Relaxed structures from a DFT study of Ti(C2H4)I3 adsorbed on Al-terminated Al3Ti(110)

They can include metastable forms and reference structures, such as a clean host or a free molecule. Learned potentials proposed many of the starting structures, and made any amorphous part.

A slab (Al66C2H4I3Ti19, net moment 0.2 μB), relaxed in rev-vdW-DF2 with the first 48 atoms held:
94
Lattice="10.842 0 0 -2.7105 12.9145 0 0 0 25" pbc="T T F"
Al 1.355 2.152 6
Al 4.066 2.152 6
Al 6.776 2.152 6
Al 9.487 2.152 6
Al -1.355 6.457 6
Al 1.355 6.457 6
Al 4.066 6.457 6
Al 6.776 6.457 6
Al -1.355 10.762 6
Al 1.355 10.762 6
Al 4.066 10.762 6
Al 6.776 10.762 6
Al 0 0 7.355
Ti 2.711 0 7.355
Al 5.421 0 7.355
Ti 8.132 0 7.355
Ti 0 4.305 7.355
Al 2.71 4.305 7.355
Ti 5.421 4.305 7.355
Al 8.132 4.305 7.355
Al 0 8.61 7.355
Ti 2.711 8.61 7.355
Al 5.421 8.61 7.355
Ti 8.131 8.61 7.355
Al 1.355 2.152 8.71
Al 4.066 2.152 8.71
Al 6.776 2.152 8.71
Al 9.487 2.152 8.71
Al -1.355 6.457 8.71
Al 1.355 6.457 8.71
Al 4.066 6.457 8.71
Al 6.776 6.457 8.71
Al -1.355 10.762 8.71
Al 1.355 10.762 8.71
Al 4.066 10.762 8.71
Al 6.776 10.762 8.71
Ti 0 0 10.066
Al 2.711 0 10.066
Ti 5.421 0 10.066
Al 8.132 0 10.066
Al 0 4.305 10.066
Ti 2.71 4.305 10.066
Al 5.421 4.305 10.066
Ti 8.132 4.305 10.066
Ti 0 8.61 10.066
Al 2.711 8.61 10.066
Ti 5.421 8.61 10.066
Al 8.131 8.61 10.066
Al 1.354 2.151 11.384
Al 4.067 2.156 11.352
Al 9.487 2.16 11.39
Al 9.478 6.445 11.374
Al 1.347 6.455 11.419
Al 4.066 6.461 11.383
Al 6.767 6.455 11.367
Al -1.349 10.757 11.412
Al 1.359 10.758 11.409
Al 4.069 10.766 11.411
Al 6.779 10.767 11.41
Al 6.777 2.154 11.457
Ti 5.399 4.314 12.742
Ti 2.723 0.008 12.757
Ti 8.144 0.003 12.754
Ti -0.012 4.3 12.826
Ti 2.717 8.595 12.779
Ti 8.128 8.591 12.767
Al 2.707 4.32 12.933
Al 8.099 4.279 12.888
Al 0.009 0.007 12.972
Al 5.442 0 12.986
Al 0.009 8.59 13.003
Al 5.423 8.633 12.973
Al 4.082 2.161 13.971
Al 6.739 6.433 14.023
Al 4.082 6.456 14.022
Al 1.395 2.137 14.083
Al 9.488 2.144 14.103
Al 9.468 6.468 14.054
Al -1.347 10.763 14.073
Al 1.356 10.758 14.065
Al 4.072 10.769 14.07
Al 6.787 10.764 14.069
Al 6.73 2.165 14.243
Al 1.366 6.434 14.166
Ti -0.266 4.127 15.609
C 7.495 2.462 16.115
C 9.022 2.43 16.163
H 9.379 1.413 16.414
H 7.107 3.455 16.392
I 8.631 5.959 16.67
H 7.053 1.715 16.796
I 1.538 2.243 16.801
I 1.567 6.046 16.844
H 9.42 3.045 17.018

A slab (Al66C2H4I3Ti19), relaxed in rev-vdW-DF2 with the first 48 atoms held:
94
Lattice="10.842 0 0 -2.7105 12.9145 0 0 0 25" pbc="T T F"
Al 1.355 2.152 6
Al 4.066 2.152 6
Al 6.776 2.152 6
Al 9.487 2.152 6
Al -1.355 6.457 6
Al 1.355 6.457 6
Al 4.066 6.457 6
Al 6.776 6.457 6
Al -1.355 10.762 6
Al 1.355 10.762 6
Al 4.066 10.762 6
Al 6.776 10.762 6
Al 0 0 7.355
Ti 2.711 0 7.355
Al 5.421 0 7.355
Ti 8.132 0 7.355
Ti 0 4.305 7.355
Al 2.71 4.305 7.355
Ti 5.421 4.305 7.355
Al 8.132 4.305 7.355
Al 0 8.61 7.355
Ti 2.711 8.61 7.355
Al 5.421 8.61 7.355
Ti 8.131 8.61 7.355
Al 1.355 2.152 8.71
Al 4.066 2.152 8.71
Al 6.776 2.152 8.71
Al 9.487 2.152 8.71
Al -1.355 6.457 8.71
Al 1.355 6.457 8.71
Al 4.066 6.457 8.71
Al 6.776 6.457 8.71
Al -1.355 10.762 8.71
Al 1.355 10.762 8.71
Al 4.066 10.762 8.71
Al 6.776 10.762 8.71
Ti 0 0 10.066
Al 2.711 0 10.066
Ti 5.421 0 10.066
Al 8.132 0 10.066
Al 0 4.305 10.066
Ti 2.71 4.305 10.066
Al 5.421 4.305 10.066
Ti 8.132 4.305 10.066
Ti 0 8.61 10.066
Al 2.711 8.61 10.066
Ti 5.421 8.61 10.066
Al 8.131 8.61 10.066
Al 1.353 2.147 11.365
Al 9.486 2.145 11.383
Al 4.062 2.156 11.414
Al 6.781 2.157 11.384
Al 1.352 6.46 11.407
Al 4.062 6.457 11.407
Al 6.773 6.461 11.415
Al 9.482 6.463 11.414
Al -1.344 10.761 11.446
Al 1.352 10.771 11.378
Al 4.062 10.762 11.385
Al 6.767 10.761 11.375
Ti 2.7 0.023 12.761
Ti 8.135 0.006 12.753
Ti -0.005 4.299 12.76
Ti 5.42 4.288 12.786
Ti 2.697 8.605 12.771
Ti 8.115 8.633 12.778
Al 5.426 0.014 12.907
Al 5.397 8.589 12.95
Al 2.716 4.313 12.992
Al 8.132 4.331 12.983
Al -0.015 8.629 12.981
Al 8.132 12.905 12.956
Al 6.797 2.146 14.027
Al 1.347 2.209 14.033
Al 1.284 10.815 14.033
Al 6.741 10.753 13.996
Al 9.456 2.146 14.072
Al 1.336 6.449 14.066
Al 4.062 6.449 14.071
Al 6.77 6.461 14.074
Al 9.477 6.472 14.076
Al 4.108 10.809 14.058
Al 4.079 2.147 14.165
Al -1.425 10.702 14.254
Ti -0.355 12.805 15.511
H -1.088 9.864 16.44
I 2.796 10.202 16.39
C -1.409 10.921 16.465
I 0.17 1.549 16.579
H 8.348 10.983 16.627
I 4.304 1.459 16.827
C -0.625 11.783 17.351
H 0.368 11.414 17.636
H -1.139 12.291 18.169

A slab (Al66C2H4I3Ti19, net moment 0.6 μB), relaxed in rev-vdW-DF2 with the first 48 atoms held:
94
Lattice="10.842 0 0 -2.7105 12.9145 0 0 0 25" pbc="T T F"
Al 1.355 2.152 6
Al 4.066 2.152 6
Al 6.776 2.152 6
Al 9.487 2.152 6
Al -1.355 6.457 6
Al 1.355 6.457 6
Al 4.066 6.457 6
Al 6.776 6.457 6
Al -1.355 10.762 6
Al 1.355 10.762 6
Al 4.066 10.762 6
Al 6.776 10.762 6
Al 0 0 7.355
Ti 2.711 0 7.355
Al 5.421 0 7.355
Ti 8.132 0 7.355
Ti 0 4.305 7.355
Al 2.71 4.305 7.355
Ti 5.421 4.305 7.355
Al 8.132 4.305 7.355
Al 0 8.61 7.355
Ti 2.711 8.61 7.355
Al 5.421 8.61 7.355
Ti 8.131 8.61 7.355
Al 1.355 2.152 8.71
Al 4.066 2.152 8.71
Al 6.776 2.152 8.71
Al 9.487 2.152 8.71
Al -1.355 6.457 8.71
Al 1.355 6.457 8.71
Al 4.066 6.457 8.71
Al 6.776 6.457 8.71
Al -1.355 10.762 8.71
Al 1.355 10.762 8.71
Al 4.066 10.762 8.71
Al 6.776 10.762 8.71
Ti 0 0 10.066
Al 2.711 0 10.066
Ti 5.421 0 10.066
Al 8.132 0 10.066
Al 0 4.305 10.066
Ti 2.71 4.305 10.066
Al 5.421 4.305 10.066
Ti 8.132 4.305 10.066
Ti 0 8.61 10.066
Al 2.711 8.61 10.066
Ti 5.421 8.61 10.066
Al 8.131 8.61 10.066
Al 1.349 2.142 11.404
Al 4.077 2.141 11.388
Al 9.48 2.15 11.358
Al 1.348 6.469 11.433
Al 4.072 6.47 11.363
Al 6.779 6.464 11.375
Al 9.477 6.452 11.383
Al -1.344 10.759 11.413
Al 1.364 10.766 11.405
Al 4.073 10.765 11.408
Al 6.785 10.757 11.414
Al 6.774 2.155 11.461
Ti 2.727 -0.001 12.749
Ti 5.398 4.322 12.719
Ti -0.016 4.304 12.757
Ti 2.721 8.624 12.755
Ti 8.147 8.604 12.779
Ti 5.451 12.904 12.761
Al 5.441 0.036 12.95
Al 2.692 4.295 12.869
Al 8.104 4.271 12.959
Al 0.017 8.61 12.997
Al 5.433 8.614 12.963
Al -2.686 12.893 12.967
Al 9.506 2.135 13.979
Al 6.795 6.45 14.041
Al 4.022 6.492 14.009
Al 9.485 6.451 14.016
Al 1.36 2.126 14.116
Al 4.045 2.164 14.107
Al -1.337 10.776 14.071
Al 1.374 10.769 14.059
Al 4.087 10.771 14.064
Al 6.794 10.758 14.075
Al 6.841 2.083 14.228
Al 1.366 6.446 14.202
Ti 3.054 4.173 15.581
C 6.065 2.382 16.096
C 4.542 2.456 16.179
H 6.52 3.351 16.363
H 4.123 1.476 16.471
I 5.176 5.994 16.57
H 6.473 1.61 16.771
I 1.183 2.367 16.836
I 1.361 6.19 16.914
H 4.218 3.126 17.027

A slab (Al66C2H4I3Ti19, net moment 0.1 μB), relaxed in rev-vdW-DF2 with the first 48 atoms held:
94
Lattice="10.842 0 0 -2.7105 12.9145 0 0 0 25" pbc="T T F"
Al 1.355 2.152 6
Al 4.066 2.152 6
Al 6.776 2.152 6
Al 9.487 2.152 6
Al -1.355 6.457 6
Al 1.355 6.457 6
Al 4.066 6.457 6
Al 6.776 6.457 6
Al -1.355 10.762 6
Al 1.355 10.762 6
Al 4.066 10.762 6
Al 6.776 10.762 6
Al 0 0 7.355
Ti 2.711 0 7.355
Al 5.421 0 7.355
Ti 8.132 0 7.355
Ti 0 4.305 7.355
Al 2.71 4.305 7.355
Ti 5.421 4.305 7.355
Al 8.132 4.305 7.355
Al 0 8.61 7.355
Ti 2.711 8.61 7.355
Al 5.421 8.61 7.355
Ti 8.131 8.61 7.355
Al 1.355 2.152 8.71
Al 4.066 2.152 8.71
Al 6.776 2.152 8.71
Al 9.487 2.152 8.71
Al -1.355 6.457 8.71
Al 1.355 6.457 8.71
Al 4.066 6.457 8.71
Al 6.776 6.457 8.71
Al -1.355 10.762 8.71
Al 1.355 10.762 8.71
Al 4.066 10.762 8.71
Al 6.776 10.762 8.71
Ti 0 0 10.066
Al 2.711 0 10.066
Ti 5.421 0 10.066
Al 8.132 0 10.066
Al 0 4.305 10.066
Ti 2.71 4.305 10.066
Al 5.421 4.305 10.066
Ti 8.132 4.305 10.066
Ti 0 8.61 10.066
Al 2.711 8.61 10.066
Ti 5.421 8.61 10.066
Al 8.131 8.61 10.066
Al 9.475 2.166 11.349
Al -1.343 10.748 11.342
Al 4.073 2.143 11.392
Al 6.771 2.14 11.381
Al 1.356 2.164 11.429
Al -1.356 6.456 11.4
Al 1.357 6.456 11.405
Al 4.066 6.457 11.407
Al 6.775 6.459 11.407
Al 1.358 10.776 11.379
Al 4.06 10.771 11.386
Al 6.779 10.749 11.451
Ti 0.002 4.33 12.742
Ti 8.129 8.577 12.741
Al 0.002 0.002 12.832
Ti 5.416 4.321 12.768
Ti 2.715 8.591 12.767
Ti 2.704 0.021 12.886
Al 5.419 0.003 12.913
Al -0.004 8.579 12.94
Ti 5.431 12.899 12.889
Al 2.704 4.324 12.964
Al 8.135 4.326 12.951
Al 5.431 8.607 12.985
Al -1.453 10.678 13.923
Al 4.075 2.198 14.023
Al 6.721 2.242 14.005
Al 9.576 2.23 13.952
Al 1.406 10.665 13.998
Al 4.041 10.719 14.007
Al 1.351 6.446 14.067
Al -1.355 6.456 14.058
Al 4.066 6.458 14.062
Al 6.778 6.465 14.067
Al 1.356 2.218 14.207
Al 6.774 10.726 14.267
Ti 8.047 12.749 15.494
I 7.993 0.927 16.131
I 0.058 11.958 16.079
H 7.404 9.85 16.474
C 6.983 10.867 16.465
H 5.89 10.835 16.599
I 0.963 2.171 16.921
C 7.659 11.808 17.38
H -2.287 11.436 17.885
H 7.018 12.376 18.061

A slab (Al66C2H4I3Ti19), relaxed in rev-vdW-DF2 with the first 48 atoms held:
94
Lattice="10.842 0 0 -2.7105 12.9145 0 0 0 25" pbc="T T F"
Al 1.355 2.152 6
Al 4.066 2.152 6
Al 6.776 2.152 6
Al 9.487 2.152 6
Al -1.355 6.457 6
Al 1.355 6.457 6
Al 4.066 6.457 6
Al 6.776 6.457 6
Al -1.355 10.762 6
Al 1.355 10.762 6
Al 4.066 10.762 6
Al 6.776 10.762 6
Al 0 0 7.355
Ti 2.711 0 7.355
Al 5.421 0 7.355
Ti 8.132 0 7.355
Ti 0 4.305 7.355
Al 2.71 4.305 7.355
Ti 5.421 4.305 7.355
Al 8.132 4.305 7.355
Al 0 8.61 7.355
Ti 2.711 8.61 7.355
Al 5.421 8.61 7.355
Ti 8.131 8.61 7.355
Al 1.355 2.152 8.71
Al 4.066 2.152 8.71
Al 6.776 2.152 8.71
Al 9.487 2.152 8.71
Al -1.355 6.457 8.71
Al 1.355 6.457 8.71
Al 4.066 6.457 8.71
Al 6.776 6.457 8.71
Al -1.355 10.762 8.71
Al 1.355 10.762 8.71
Al 4.066 10.762 8.71
Al 6.776 10.762 8.71
Ti 0 0 10.066
Al 2.711 0 10.066
Ti 5.421 0 10.066
Al 8.132 0 10.066
Al 0 4.305 10.066
Ti 2.71 4.305 10.066
Al 5.421 4.305 10.066
Ti 8.132 4.305 10.066
Ti 0 8.61 10.066
Al 2.711 8.61 10.066
Ti 5.421 8.61 10.066
Al 8.131 8.61 10.066
Al 1.35 2.149 11.383
Al 4.062 2.148 11.411
Al 6.776 2.153 11.379
Al 9.476 2.15 11.37
Al -1.352 6.463 11.409
Al 1.361 6.453 11.41
Al 4.068 6.452 11.408
Al 6.778 6.458 11.409
Al -1.356 10.777 11.392
Al 1.352 10.758 11.39
Al 4.069 10.764 11.357
Al 6.78 10.759 11.451
Ti 2.704 0.004 12.837
Ti 8.118 0.003 12.754
Ti -0.008 4.294 12.759
Ti 5.426 4.288 12.779
Ti 2.723 8.614 12.755
Ti 8.147 8.609 12.752
Al 5.424 0.015 12.931
Al 8.103 12.891 12.896
Al 2.716 4.287 12.993
Al 8.131 4.331 12.967
Al 0.013 8.615 12.978
Al 5.439 8.605 12.968
Al 9.45 2.138 14.013
Al 6.795 2.151 14.023
Al 4.073 10.77 13.976
Al 4.079 2.126 14.149
Al 1.325 2.199 14.086
Al -1.345 6.457 14.068
Al 1.361 6.458 14.069
Al 4.066 6.454 14.065
Al 6.781 6.461 14.068
Al -1.343 10.745 14.097
Al 1.396 10.74 14.1
Al 6.715 10.741 14.227
Ti -0.273 12.77 15.594
H -2.312 12.606 15.876
C -1.99 11.539 16.024
C 7.552 10.75 16.096
H 7.74 9.702 16.382
I 4.541 1.507 16.774
I 0.858 2.147 16.783
I 1.33 10.65 16.815
H 6.863 11.193 16.837
H -1.411 11.507 16.987
